Relaxed point defects in MgSnS3 (Cmc21)

Each is one defect in a periodic cell, named by the atoms that it adds and removes. Nearby atoms may have rearranged, and its site needn't be the most stable one. Unless it was free, the lattice is the bulk crystal's, which may come from another functional.

One S vacancy (Mg10S29Sn10, charge +2), relaxed in r2SCAN+rVV10:
49
Lattice="7.5983 0 -6.243 5.6987 9.7668 0 5.6987 -9.7668 6.243" pbc="T T T"
S 9.499 4.312 -4.751
S 7.634 1.156 -4.506
S 11.415 1.163 -4.476
S 11.503 7.772 -4.325
Sn 5.657 2.189 -3.462
Sn 9.515 2.28 -3.431
Sn 13.333 2.265 -3.397
Mg 9.706 6.419 -3.365
Mg 13.298 6.417 -3.201
S 9.488 -4.288 -1.693
S 13.304 -4.428 -1.607
S 3.86 -1.166 -1.586
S 11.323 5.467 -1.626
S 7.568 -1.139 -1.465
S 11.457 -1.193 -1.38
S 15.165 -1.235 -1.399
S 5.704 2.139 -1.13
S 13.276 2.132 -1.078
S 17.081 2.081 -1.09
S 9.502 2.163 -1.112
Sn 9.473 -2.229 -0.42
Sn 13.301 -2.385 -0.313
Sn 5.684 -2.24 -0.343
Sn 1.894 -0.829 -0.203
Mg 9.487 -6.328 -0.073
Mg 13.263 -6.406 -0.011
Mg 3.843 3.398 0.023
Mg 11.396 3.454 -0.016
Mg 7.602 3.144 0.17
S 11.39 -5.498 1.544
S 5.729 4.309 1.542
S 9.478 4.289 1.539
S 7.612 -5.533 1.63
S 1.917 -2.195 1.702
S 15.205 1.041 1.704
S 11.368 1.081 1.708
S 7.603 1.087 1.798
S 9.382 -2.1 1.922
S 5.699 -2.11 1.981
S 13.296 -2.306 2.057
Sn 7.594 -7.673 2.76
Sn 9.519 2.23 2.825
Mg 11.205 -3.392 2.884
Mg 3.825 -3.386 3.031
Mg 7.574 -3.457 3.096
S 9.597 -4.366 4.647
S 11.355 -1.187 4.611
S 7.607 -7.892 5.192
Sn 9.537 -2.264 5.843

One S vacancy (Mg10S29Sn10, charge -2), relaxed in r2SCAN+rVV10:
49
Lattice="7.5983 0 -6.243 5.6987 9.7668 0 5.6987 -9.7668 6.243" pbc="T T T"
S 9.5 4.21 -4.704
S 9.481 -2.059 -4.274
S 11.379 7.639 -4.257
Sn 5.949 1.837 -3.64
Sn 9.276 1.796 -3.633
Sn 13.296 2.33 -3.485
Mg 9.504 6.189 -3.224
Mg 13.308 6.351 -3.169
S 13.29 -4.223 -1.651
S 9.507 -4.296 -1.578
S 7.617 5.422 -1.582
S 11.419 5.485 -1.575
S 3.778 -1.12 -1.435
S 7.613 -1.1 -1.406
S 11.399 -1.093 -1.392
S 15.221 -1.13 -1.404
S 5.632 2.223 -1.241
S 9.568 2.217 -1.22
S 13.346 2.21 -1.15
S 17.147 2.208 -1.109
Sn 5.683 -2.194 -0.369
Sn 7.61 7.491 -0.369
Sn 9.505 -2.231 -0.341
Sn 13.303 -2.196 -0.333
Mg 7.597 3.261 -0.146
Mg 11.383 3.402 -0.06
Mg 13.301 -6.1 -0.043
Mg 3.785 3.324 0.018
Mg 9.526 -6.36 0.076
S 11.414 -5.517 1.53
S 5.739 4.394 1.502
S 9.485 4.39 1.528
S 7.564 -5.393 1.556
S 3.985 1.151 1.65
S 15.028 1.175 1.649
S 7.637 1.222 1.73
S 11.37 1.229 1.727
S 13.296 -2.188 1.998
S 5.712 -2.092 1.963
S 9.537 -2.119 1.993
Sn 7.596 -7.483 2.81
Sn 9.499 2.335 2.795
Mg 11.4 -3.571 3.042
Mg 3.781 -3.365 3.047
Mg 7.618 -3.384 3.061
S 9.48 -4.354 4.656
S 11.389 -1.176 4.843
S 7.491 -7.607 5.15
Sn 9.497 -2.302 5.898

One S vacancy (Mg10S29Sn10, charge +1, atomic moments summing to 0.7 μB), relaxed in r2SCAN+rVV10:
49
Lattice="7.5983 0 -6.243 5.6987 9.7668 0 5.6987 -9.7668 6.243" pbc="T T T"
S 9.497 4.358 -4.713
S 11.365 1.115 -4.485
S 7.627 1.178 -4.509
S 11.527 7.762 -4.337
Sn 5.673 2.237 -3.442
Sn 13.301 2.184 -3.385
Sn 9.506 2.307 -3.441
Mg 9.687 6.503 -3.323
Mg 13.324 6.371 -3.194
S 9.486 -4.37 -1.619
S 13.295 -4.389 -1.635
S 3.81 -1.204 -1.568
S 11.323 5.447 -1.637
S 7.587 -1.199 -1.492
S 11.405 -1.221 -1.437
S 15.18 -1.216 -1.412
S 13.274 2.078 -1.062
S 17.104 2.076 -1.067
S 5.709 2.157 -1.108
S 9.488 2.162 -1.119
Sn 9.464 -2.291 -0.407
Sn 13.295 -2.343 -0.354
Sn 5.64 -2.241 -0.381
Mg 9.498 -6.363 -0.039
Mg 13.284 -6.351 -0.035
Mg 3.819 3.434 -0.015
Mg 11.394 3.438 -0.03
Sn 1.902 -0.801 0.055
Mg 7.6 3.145 0.206
S 7.606 -5.439 1.538
S 1.916 -2.727 1.506
S 11.418 -5.447 1.567
S 5.699 4.234 1.587
S 9.49 4.233 1.578
S 11.425 1.107 1.719
S 15.198 1.143 1.708
S 7.61 1.055 1.81
S 9.397 -2.046 1.921
S 13.298 -2.239 2.007
S 5.675 -2.108 1.951
Sn 7.599 -7.521 2.761
Sn 9.541 2.176 2.843
Mg 11.232 -3.316 2.925
Mg 3.788 -3.404 3.037
Mg 7.576 -3.405 3.071
S 9.57 -4.342 4.623
S 11.424 -1.236 4.635
S 7.614 -7.682 5.124
Sn 9.583 -2.235 5.823

One Mg vacancy (Mg9S30Sn10, charge -1, atomic moments summing to 0.6 μB), relaxed in r2SCAN+rVV10:
49
Lattice="7.5983 0 -6.243 5.6987 9.7668 0 5.6987 -9.7668 6.243" pbc="T T T"
S 9.505 4.345 -4.718
S 9.522 -2.145 -4.262
S 7.605 0.945 -4.306
S 11.4 7.631 -4.258
Sn 5.757 2.288 -3.515
Sn 9.448 2.296 -3.521
Sn 13.271 2.283 -3.503
Mg 9.492 6.313 -3.186
Mg 13.308 6.347 -3.168
S 13.304 -4.353 -1.643
S 9.507 -4.331 -1.6
S 7.602 5.421 -1.593
S 11.405 5.451 -1.588
S 3.783 -1.164 -1.435
S 7.617 -1.161 -1.424
S 11.405 -1.159 -1.383
S 15.188 -1.142 -1.383
S 5.618 2.159 -1.159
S 9.514 2.166 -1.168
S 13.354 2.16 -1.172
S 17.213 2.12 -1.137
Sn 13.296 -2.359 -0.362
Sn 5.703 -2.237 -0.363
Sn 9.506 -2.268 -0.339
Sn 7.598 7.486 -0.349
Mg 7.582 3.383 -0.063
Mg 11.409 3.415 -0.056
Mg 9.59 -6.332 -0.027
Mg 3.706 3.433 -0.045
S 7.603 -5.436 1.498
S 11.388 -5.423 1.539
S 9.493 4.338 1.521
S 5.7 4.35 1.502
S 3.783 1.174 1.68
S 7.603 1.192 1.697
S 11.415 1.178 1.658
S 15.229 1.175 1.665
S 5.702 -2.08 1.96
S 9.48 -2.136 1.992
S 13.293 -2.132 1.972
Sn 7.627 -7.507 2.75
Sn 9.528 2.271 2.766
Mg 3.853 -3.419 3.099
Mg 7.557 -3.429 3.079
Mg 11.393 -3.448 3.067
S 9.486 -4.325 4.648
S 11.397 -1.181 4.828
S 7.492 -7.646 5.081
Sn 9.484 -2.266 5.896

One Sn vacancy (Mg10S30Sn9, charge -4), loosely relaxed in r2SCAN+rVV10:
49
Lattice="7.5983 0 -6.243 5.6987 9.7668 0 5.6987 -9.7668 6.243" pbc="T T T"
S 9.593 4.444 -4.827
S 11.341 1.257 -4.4
S 7.564 1.454 -4.369
S 9.461 -2.139 -4.342
S 11.313 7.592 -4.326
Sn 13.278 2.333 -3.419
Sn 9.468 2.546 -3.338
Mg 13.376 6.525 -3.279
Sn 5.936 2.888 -3.189
Mg 9.429 6.352 -3.092
S 7.517 4.728 -2.085
S 13.267 -4.375 -1.655
S 9.469 -4.433 -1.599
S 11.435 5.331 -1.637
S 9.315 8.281 -1.476
S 15.229 -1.3 -1.433
S 7.519 -1.235 -1.411
S 11.4 -1.233 -1.432
S 13.323 2.085 -1.083
S 17.111 2.106 -1.106
S 5.628 1.953 -1.026
S 9.564 1.999 -1.048
Sn 5.496 -2.297 -0.428
Sn 9.44 -2.334 -0.434
Sn 13.304 -2.329 -0.366
Mg 9.502 -6.36 0.02
Mg 13.291 -6.306 -0.028
Mg 7.573 3.328 -0.03
Mg 3.823 3.359 -0.017
Mg 11.396 3.417 -0.02
S 11.334 -5.192 1.329
S 7.541 -5.404 1.544
S 9.461 4.319 1.53
S 5.742 4.354 1.528
S 7.593 1.146 1.817
S 11.469 1.196 1.763
S 9.709 -8.297 1.872
S 5.708 -2.189 1.925
S 9.501 -2.104 1.902
S 13.327 -2.069 1.952
Sn 7.688 -7.455 2.834
Sn 9.529 2.278 2.808
Mg 3.634 -3.262 2.946
Mg 7.614 -3.371 3.071
Mg 11.458 -3.315 3.118
S 9.489 -4.449 4.576
S 11.472 -1.377 4.718
S 7.558 -7.66 5.157
Sn 9.697 -2.321 5.837

One Sn vacancy (Mg10S30Sn9, charge -3, atomic moments summing to 0.6 μB), loosely relaxed in r2SCAN+rVV10:
49
Lattice="7.5983 0 -6.243 5.6987 9.7668 0 5.6987 -9.7668 6.243" pbc="T T T"
S 9.588 4.462 -4.848
S 11.345 1.297 -4.414
S 7.568 1.467 -4.399
S 9.478 -2.05 -4.3
S 11.311 7.593 -4.286
Sn 13.291 2.353 -3.435
Sn 9.456 2.578 -3.35
Mg 13.32 6.448 -3.254
Sn 5.929 2.881 -3.212
Mg 9.399 6.34 -3.09
S 7.509 4.719 -2.1
S 13.268 -4.36 -1.666
S 11.45 5.298 -1.663
S 9.482 -4.388 -1.634
S 15.222 -1.271 -1.424
S 7.555 -1.248 -1.443
S 11.374 -1.233 -1.43
S 9.208 8.133 -1.285
S 5.61 1.94 -1.053
S 9.572 1.993 -1.072
S 13.339 2.092 -1.104
S 17.107 2.121 -1.127
Sn 5.536 -2.347 -0.445
Sn 9.446 -2.335 -0.369
Sn 13.305 -2.323 -0.364
Mg 7.572 3.286 -0.067
Mg 9.506 -6.353 0.004
Mg 13.289 -6.305 -0.038
Mg 3.808 3.354 -0.041
Mg 11.409 3.393 -0.026
S 11.33 -5.18 1.321
S 7.548 -5.386 1.522
S 9.463 4.346 1.493
S 5.754 4.372 1.491
S 7.602 1.171 1.794
S 11.454 1.215 1.754
S 9.705 -8.296 1.853
S 5.736 -2.165 1.905
S 9.512 -2.07 1.953
S 13.31 -2.037 1.951
Sn 7.688 -7.439 2.816
Sn 9.528 2.309 2.793
Mg 3.731 -3.316 2.971
Mg 7.619 -3.372 3.07
Mg 11.467 -3.322 3.151
S 9.462 -4.444 4.577
S 11.533 -1.462 4.876
S 7.548 -7.661 5.136
Sn 9.639 -2.336 5.862

One interstitial S atom (Mg10S31Sn10, charge -2), loosely relaxed in r2SCAN+rVV10:
51
Lattice="7.5983 0 -6.243 5.6987 9.7668 0 5.6987 -9.7668 6.243" pbc="T T T"
S 9.452 4.385 -4.762
S 11.357 1.292 -4.507
S 7.528 1.266 -4.41
S 11.287 7.718 -4.306
S 9.309 -1.729 -4.229
Sn 13.257 2.428 -3.475
Sn 9.445 2.385 -3.409
Mg 9.424 6.391 -3.208
Mg 13.287 6.549 -3.232
S 7.409 5.344 -1.949
S 11.451 5.455 -1.792
S 9.507 -4.332 -1.728
S 13.199 -4.29 -1.615
S 15.169 -1.152 -1.469
S 3.705 -1.299 -1.392
S 7.495 -1.191 -1.363
S 11.333 -1.125 -1.411
S 13.204 2.192 -1.151
S 5.64 2.192 -1.143
S 9.503 2.221 -1.058
S 17.008 1.838 -0.952
Sn 9.432 -2.303 -0.412
Sn 13.27 -2.251 -0.384
Sn 5.572 -2.402 -0.312
Mg 7.552 3.585 -0.158
Sn 7.681 7.132 -0.204
Mg 9.502 -6.388 -0.113
Mg 13.228 -6.407 -0.099
Mg 3.707 3.445 -0.089
Mg 11.335 3.688 -0.079
S 9.12 5.365 0.814
S 11.367 -5.378 1.394
S 7.771 -5.317 1.352
S 5.631 4.465 1.462
S 7.543 1.354 1.624
S 15.04 1.279 1.771
S 9.406 -2.103 1.926
S 13.281 -2.067 1.926
S 5.722 -1.983 1.994
S 11.496 0.448 2.043
S 10.696 3.609 2.39
Sn 7.246 -7.39 2.711
Sn 11.247 -7.38 2.761
Sn 9.579 1.616 2.949
Mg 7.516 -3.442 3.032
Mg 11.316 -3.333 2.997
Mg 3.665 -3.163 2.959
S 9.386 -4.322 4.597
S 11.474 -1.35 4.88
S 7.539 -7.587 5.066
Sn 9.481 -2.251 5.857

One interstitial S atom (Mg10S31Sn10, charge -1, atomic moments summing to 0.6 μB), relaxed in r2SCAN+rVV10:
51
Lattice="7.5983 0 -6.243 5.6987 9.7668 0 5.6987 -9.7668 6.243" pbc="T T T"
S 9.48 4.367 -4.789
S 7.604 1.261 -4.503
S 11.258 7.661 -4.277
S 9.274 -1.66 -4.097
Sn 9.525 2.341 -3.48
Sn 5.717 2.411 -3.49
Sn 13.336 2.434 -3.549
Mg 9.387 6.336 -3.156
Mg 13.237 6.539 -3.169
Mg 11.134 -3.022 -3.137
S 7.446 5.235 -1.947
S 9.409 -4.266 -1.605
S 13.145 -4.273 -1.598
S 11.38 5.405 -1.621
S 3.591 -1.356 -1.352
S 15.115 -1.159 -1.431
S 7.414 -1.134 -1.334
S 11.294 -1.088 -1.322
S 5.599 2.084 -1.168
S 13.438 2.056 -1.234
S 17.134 2.019 -1.116
S 9.521 2.185 -1.135
Sn 5.525 -2.329 -0.312
Sn 9.349 -2.22 -0.328
Sn 13.226 -2.241 -0.326
Mg 11.586 3.304 -0.228
Mg 7.482 3.461 -0.239
Sn 7.411 7.195 -0.165
Mg 9.573 -6.348 -0.124
Mg 13.291 -6.315 -0.092
Mg 3.73 3.429 -0.09
S 8.71 5.066 1.311
S 11.373 -5.36 1.398
S 7.795 -5.514 1.517
S 5.534 4.484 1.464
S 7.68 1.401 1.573
S 11.594 0.894 1.719
S 15.324 1.115 1.693
S 3.854 1.229 1.713
S 10.439 4.095 1.827
S 5.636 -2.112 2.016
S 9.371 -2.091 2.004
S 13.245 -2.075 1.987
Sn 7.717 -7.601 2.742
Sn 9.703 1.979 2.8
Mg 7.489 -3.468 3.082
Mg 11.313 -3.357 3.05
S 9.377 -4.344 4.611
S 11.324 -1.256 4.81
S 7.562 -7.659 5.074
Sn 9.418 -2.267 5.875

One interstitial Mg atom (Mg11S30Sn10, charge +2), relaxed in r2SCAN+rVV10:
51
Lattice="7.5983 0 -6.243 5.6987 9.7668 0 5.6987 -9.7668 6.243" pbc="T T T"
S 9.507 4.406 -4.803
S 7.623 1.2 -4.55
S 11.413 1.38 -4.549
S 9.571 -2.287 -4.26
S 11.411 7.709 -4.241
Mg 11.396 -0.815 -3.663
Sn 5.678 2.259 -3.49
Sn 9.409 2.436 -3.465
Sn 13.416 2.422 -3.453
Mg 9.5 6.376 -3.237
Mg 13.228 6.355 -3.122
S 9.459 -4.358 -1.568
S 13.312 -4.332 -1.565
S 7.623 5.445 -1.637
S 11.347 5.42 -1.61
S 7.584 -1.162 -1.411
S 15.199 -1.16 -1.445
S 3.798 -1.036 -1.288
S 11.381 -1.017 -1.187
S 5.688 2.123 -1.157
S 9.507 2.083 -1.175
S 13.303 2.094 -1.156
S 17.08 2.098 -1.176
Sn 5.675 -2.28 -0.399
Sn 7.593 7.503 -0.413
Sn 9.445 -2.295 -0.318
Sn 13.35 -2.261 -0.321
Mg 13.276 -6.403 -0.072
Mg 7.589 3.382 -0.103
Mg 11.42 3.371 -0.056
Mg 3.808 3.493 -0.149
Mg 9.497 -6.402 -0.008
S 7.581 -5.439 1.528
S 11.406 -5.443 1.497
S 9.488 4.158 1.46
S 5.714 4.414 1.477
S 7.539 1.111 1.677
S 11.452 1.089 1.675
S 15.198 1.147 1.677
S 5.632 -2.293 1.987
S 9.473 -2.095 1.998
S 13.297 -2.069 1.999
Sn 9.514 2.09 2.737
Sn 7.607 -7.52 2.766
Mg 11.41 -3.415 3.024
Mg 3.791 -3.89 3.122
Mg 7.661 -3.465 3.132
S 9.559 -4.269 4.642
S 11.414 -1.081 4.878
S 7.616 -7.63 5.096
Sn 9.513 -2.206 5.91

One interstitial Mg atom (Mg11S30Sn10, charge +1, atomic moments summing to 0.6 μB), loosely relaxed in r2SCAN+rVV10:
51
Lattice="7.5983 0 -6.243 5.6987 9.7668 0 5.6987 -9.7668 6.243" pbc="T T T"
S 9.575 4.498 -4.894
S 7.644 1.311 -4.506
S 11.375 1.506 -4.489
S 11.432 7.727 -4.268
S 9.586 -2.104 -4.051
Mg 11.44 -0.691 -3.595
Sn 5.664 2.315 -3.48
Sn 13.4 2.515 -3.465
Sn 9.342 2.661 -3.384
Mg 9.51 6.419 -3.217
Mg 13.276 6.418 -3.12
S 7.679 5.075 -1.946
S 13.266 -4.321 -1.6
S 11.41 5.393 -1.626
S 9.456 -4.367 -1.532
S 7.548 -1.152 -1.374
S 15.224 -1.187 -1.439
S 3.667 -1.284 -1.321
S 5.646 2.035 -1.153
S 9.572 1.998 -1.155
S 13.32 2.112 -1.169
S 17.093 2.107 -1.178
S 11.416 -0.974 -1.121
Sn 5.631 -2.297 -0.402
Sn 9.449 -2.275 -0.33
Sn 13.361 -2.275 -0.317
Sn 7.556 7.053 -0.279
Mg 7.609 3.283 -0.16
Mg 3.815 3.466 -0.16
Mg 13.283 -6.367 -0.078
Mg 9.49 -6.401 -0.004
Mg 11.424 3.374 -0.049
S 9.472 4.22 1.44
S 5.78 4.491 1.421
S 7.565 -5.435 1.538
S 11.36 -5.416 1.458
S 11.427 1.122 1.686
S 7.524 1.154 1.695
S 15.193 1.168 1.686
S 5.623 -2.254 1.989
S 9.475 -2.099 1.991
S 13.301 -2.055 1.995
Sn 9.499 2.157 2.736
Sn 7.599 -7.514 2.781
Mg 11.431 -3.422 3.039
Mg 3.713 -3.784 3.096
Mg 7.643 -3.445 3.119
S 9.527 -4.325 4.604
S 11.511 -1.291 4.837
S 7.593 -7.649 5.104
Sn 9.559 -2.251 5.88

One interstitial Sn atom (Mg10S30Sn11, charge +4), loosely relaxed in r2SCAN+rVV10:
51
Lattice="7.5983 0 -6.243 5.6987 9.7668 0 5.6987 -9.7668 6.243" pbc="T T T"
S 9.519 4.429 -4.757
S 11.302 1.145 -4.477
S 7.621 1.194 -4.383
S 11.502 7.798 -4.243
Sn 5.672 2.376 -3.512
Sn 9.483 2.423 -3.456
Sn 13.255 2.062 -3.388
Mg 9.639 6.487 -3.312
Mg 13.204 6.384 -3.098
Mg 11.488 -3.294 -2.998
S 7.615 5.771 -1.758
S 9.458 -4.287 -1.667
S 11.323 5.502 -1.556
S 13.332 -4.269 -1.547
S 7.613 -1.196 -1.402
S 11.383 -1.135 -1.382
S 15.168 -1.079 -1.355
S 3.973 -0.839 -1.408
S 13.287 2.088 -1.077
S 17.072 2.121 -1.069
S 5.789 2.563 -1.133
S 9.379 2.583 -1.074
Sn 7.593 8.033 -0.645
Mg 7.58 1.063 -0.534
Sn 9.557 -2.316 -0.301
Sn 5.62 -2.247 -0.27
Sn 13.314 -2.21 -0.275
Sn 17.096 -2.151 -0.332
Mg 9.477 -6.306 -0.063
Mg 13.29 -6.314 -0.076
Mg 3.671 3.461 -0.089
Mg 11.512 3.448 0.013
Sn 7.639 4.719 0.419
S 11.392 -5.362 1.452
S 7.613 -5.377 1.561
S 1.917 -2.696 1.568
S 11.448 1.17 1.653
S 5.578 4.266 1.678
S 9.645 4.304 1.745
S 15.217 1.172 1.757
S 5.684 -2.007 2.035
S 9.423 -1.99 1.994
S 7.608 0.887 1.957
S 13.285 -2.059 2.073
Sn 7.624 -7.465 2.783
Sn 9.57 2.065 2.867
Mg 11.258 -3.34 2.959
Mg 7.592 -3.354 3.141
S 9.562 -4.226 4.681
S 11.251 -0.846 4.791
S 7.574 -7.673 5.118

One interstitial Sn atom (Mg10S30Sn11, charge +2), loosely relaxed in r2SCAN+rVV10:
51
Lattice="7.5983 0 -6.243 5.6987 9.7668 0 5.6987 -9.7668 6.243" pbc="T T T"
S 9.524 4.331 -4.753
S 7.624 1.133 -4.591
S 9.459 -1.988 -4.258
S 11.381 7.686 -4.234
Sn 5.704 2.17 -3.499
Sn 9.503 2.259 -3.502
Sn 13.263 2.337 -3.468
Mg 9.511 6.357 -3.182
Mg 13.296 6.361 -3.241
S 9.505 -4.349 -1.728
S 13.196 -4.386 -1.61
S 7.66 5.425 -1.614
S 11.453 5.492 -1.634
S 3.825 -1.151 -1.411
S 7.606 -1.05 -1.422
S 11.418 -1.111 -1.395
S 15.179 -1.326 -1.328
S 5.708 2.038 -1.167
S 9.52 2.138 -1.168
S 17.085 2.22 -1.242
S 13.323 2.111 -1.149
Sn 9.475 -2.268 -0.536
Sn 5.747 -2.222 -0.351
Sn 13.194 -2.367 -0.282
Sn 7.685 7.469 -0.321
Mg 7.573 3.412 -0.169
Mg 11.427 3.472 -0.184
Mg 3.796 3.3 -0.077
Mg 13.336 -6.39 -0.011
Mg 9.478 -6.311 -0.034
S 9.523 4.689 1.267
S 5.705 4.349 1.444
S 7.555 -5.48 1.51
S 11.415 -5.51 1.526
S 15.188 1.113 1.637
S 3.834 1.156 1.7
S 7.734 1.432 1.725
S 11.247 1.364 1.735
S 9.489 -2.542 1.82
S 13.229 -2.112 2.03
S 5.807 -2 1.988
Sn 7.644 -7.539 2.769
Sn 9.511 2.903 2.756
Mg 3.821 -3.186 3.005
Mg 7.482 -3.554 3.114
Mg 11.469 -3.588 3.115
Sn 9.475 -0.26 3.162
S 9.476 -4.449 4.598
S 11.366 -1.3 4.896
S 7.573 -7.74 5.087
Sn 9.49 -2.485 5.975

One interstitial Sn atom (Mg10S30Sn11, charge +3, atomic moments summing to 0.7 μB), loosely relaxed in r2SCAN+rVV10:
51
Lattice="7.5983 0 -6.243 5.6987 9.7668 0 5.6987 -9.7668 6.243" pbc="T T T"
S 9.456 4.419 -4.752
S 11.317 1.102 -4.499
S 12.987 4.287 -4.481
S 7.611 1.171 -4.385
S 11.465 7.783 -4.241
Sn 5.678 2.37 -3.518
Sn 9.501 2.384 -3.492
Sn 13.211 2.122 -3.377
Mg 9.581 6.488 -3.298
Mg 13.194 6.382 -3.096
Mg 11.482 -3.297 -3.03
S 7.61 5.767 -1.8
S 9.458 -4.295 -1.653
S 13.335 -4.23 -1.548
S 11.314 5.513 -1.541
S 7.603 -1.183 -1.392
S 11.353 -1.123 -1.425
S 15.201 -1.064 -1.402
S 3.928 -0.867 -1.395
S 13.294 2.075 -1.058
S 17.093 2.118 -1.054
S 5.747 2.504 -1.142
S 9.468 2.484 -1.12
Sn 7.586 7.919 -0.592
Mg 7.601 1.088 -0.524
Sn 9.554 -2.312 -0.308
Sn 5.605 -2.235 -0.266
Sn 13.316 -2.146 -0.322
Sn 17.106 -2.139 -0.335
Mg 9.492 -6.318 -0.062
Mg 13.28 -6.281 -0.08
Mg 3.67 3.505 -0.063
Mg 11.529 3.467 0.028
Sn 7.605 4.5 0.379
S 11.391 -5.357 1.464
S 7.663 -5.374 1.56
S 1.904 -2.786 1.596
S 11.453 1.163 1.692
S 15.221 1.171 1.747
S 9.783 4.341 1.782
S 5.7 -1.989 2.037
S 9.444 -1.991 1.99
S 13.287 -2.007 2.009
S 7.612 0.998 1.96
Sn 7.633 -7.462 2.782
Sn 9.596 2.163 2.874
Mg 11.31 -3.317 2.965
Mg 7.605 -3.35 3.129
S 9.567 -4.214 4.677
S 11.288 -0.848 4.83
S 7.578 -7.625 5.117

One interstitial Sn atom (Mg10S30Sn11, charge +1, atomic moments summing to 0.7 μB), relaxed in r2SCAN+rVV10:
51
Lattice="7.5983 0 -6.243 5.6987 9.7668 0 5.6987 -9.7668 6.243" pbc="T T T"
S 9.507 4.312 -4.76
S 7.633 1.126 -4.529
S 9.419 -1.947 -4.292
S 11.352 7.676 -4.285
Sn 5.706 2.191 -3.467
Sn 9.527 2.254 -3.47
Sn 13.302 2.381 -3.438
Mg 13.291 6.385 -3.262
Mg 9.486 6.344 -3.211
S 9.523 -4.46 -1.784
S 13.177 -4.48 -1.687
S 7.591 5.353 -1.714
S 11.469 5.422 -1.718
S 7.621 -1.191 -1.479
S 15.168 -1.376 -1.405
S 3.815 -1.254 -1.421
S 11.403 -1.214 -1.438
S 5.734 2.029 -1.134
S 17.071 2.049 -1.077
S 9.518 2.087 -1.142
S 13.269 2.089 -1.119
Sn 9.489 -2.393 -0.524
Sn 5.743 -2.329 -0.381
Sn 13.207 -2.438 -0.312
Sn 7.689 7.326 -0.329
Mg 3.807 3.29 -0.064
Mg 7.622 3.431 -0.129
Mg 11.373 3.486 -0.147
Mg 13.318 -6.464 0.014
Mg 9.47 -6.411 -0.017
S 9.487 4.863 1.056
S 5.683 4.378 1.429
S 7.582 -5.458 1.493
S 11.395 -5.501 1.523
S 15.175 1.103 1.714
S 3.871 1.176 1.725
S 9.481 -2.382 1.826
S 11.208 1.494 1.813
S 5.834 -1.975 1.941
S 7.838 1.63 1.862
S 13.224 -2.121 2.001
Sn 7.623 -7.509 2.795
Mg 3.815 -3.121 2.898
Sn 9.641 3.318 3.001
Mg 7.521 -3.517 3.068
Mg 11.401 -3.53 3.07
Sn 9.476 0.038 3.332
S 9.45 -4.483 4.582
S 11.401 -1.372 4.852
S 7.587 -7.756 5.114
Sn 9.492 -2.494 5.921

S in place of one Mg atom (Mg9S31Sn10, charge +2), loosely relaxed in r2SCAN+rVV10:
50
Lattice="7.5983 0 -6.243 5.6987 9.7668 0 5.6987 -9.7668 6.243" pbc="T T T"
S 9.468 4.37 -4.784
S 7.597 1.169 -4.596
S 9.414 -2.033 -4.259
S 11.366 7.667 -4.266
Sn 5.732 2.289 -3.484
Sn 9.497 2.262 -3.507
Sn 13.311 2.293 -3.457
Mg 13.253 6.375 -3.172
Mg 9.486 6.415 -3.117
S 9.47 -4.362 -1.634
S 7.598 5.433 -1.601
S 11.379 5.409 -1.622
S 11.445 -1.299 -1.475
S 15.17 -1.305 -1.455
S 13.292 -4.557 -1.431
S 3.809 -1.163 -1.354
S 7.56 -1.178 -1.363
S 5.677 2.102 -1.161
S 9.486 2.089 -1.179
S 13.34 2.073 -1.128
S 17.247 2.227 -1.103
Sn 9.487 -2.294 -0.376
Sn 5.684 -2.331 -0.295
Sn 13.296 -2.292 -0.263
Sn 7.58 7.498 -0.339
S 13.302 -6.299 -0.106
Mg 7.591 3.402 -0.078
Mg 11.402 3.382 -0.113
Mg 9.464 -6.322 -0.045
Mg 3.848 3.441 -0.024
S 7.593 -5.395 1.505
S 11.414 -5.395 1.454
S 5.713 4.348 1.518
S 9.503 4.345 1.479
S 3.823 1.213 1.665
S 11.408 1.16 1.711
S 15.196 1.192 1.748
S 7.623 1.126 1.784
S 9.578 -2.072 1.945
S 13.31 -2.044 2.037
S 5.693 -2.246 2.066
Sn 7.579 -7.451 2.733
Sn 9.518 2.302 2.725
Mg 3.637 -3.388 2.983
Mg 7.748 -3.368 3.003
Mg 11.434 -3.359 3.105
S 9.522 -4.373 4.605
S 11.379 -1.173 4.817
S 7.456 -7.543 5.144
Sn 9.513 -2.321 5.901

S in place of one Mg atom (Mg9S31Sn10, charge -2), loosely relaxed in r2SCAN+rVV10:
50
Lattice="7.5983 0 -6.243 5.6987 9.7668 0 5.6987 -9.7668 6.243" pbc="T T T"
S 9.557 4.412 -4.721
S 7.624 1.045 -4.371
S 9.543 -2.116 -4.224
S 11.408 7.701 -4.215
Sn 5.769 2.338 -3.506
Sn 13.31 2.331 -3.511
Sn 9.474 2.359 -3.546
Mg 9.528 6.332 -3.158
Mg 13.313 6.381 -3.154
S 9.484 -4.292 -1.572
S 13.309 -4.342 -1.59
S 7.637 5.439 -1.579
S 11.433 5.476 -1.572
S 3.829 -1.138 -1.368
S 7.62 -1.116 -1.366
S 11.401 -1.146 -1.351
S 15.136 -1.175 -1.349
S 16.682 1.133 -1.283
S 12.121 -6.625 -1.234
S 5.723 2.198 -1.159
S 9.555 2.191 -1.197
S 13.345 2.25 -1.175
Sn 13.254 -2.351 -0.286
Sn 5.726 -2.237 -0.315
Sn 9.503 -2.244 -0.303
Sn 17.1 -2.191 -0.307
Sn 7.65 7.484 -0.311
Mg 9.709 -6.408 -0.094
Mg 3.768 3.434 -0.069
Mg 7.636 3.403 -0.052
Mg 11.41 3.442 -0.02
S 7.605 -5.413 1.51
S 9.485 4.345 1.494
S 5.707 4.409 1.502
S 15.266 1.236 1.64
S 7.592 1.281 1.603
S 11.287 -5.331 1.651
S 3.816 1.211 1.702
S 11.469 1.22 1.669
S 5.714 -2.109 2.014
S 9.49 -2.073 2.029
S 13.313 -2.086 2.039
Sn 7.679 -7.464 2.802
Sn 9.573 2.246 2.822
Mg 3.834 -3.459 3.097
Mg 7.604 -3.448 3.079
Mg 11.404 -3.38 3.144
S 9.499 -4.256 4.695
S 11.46 -1.156 4.896
S 7.744 -7.74 5.075
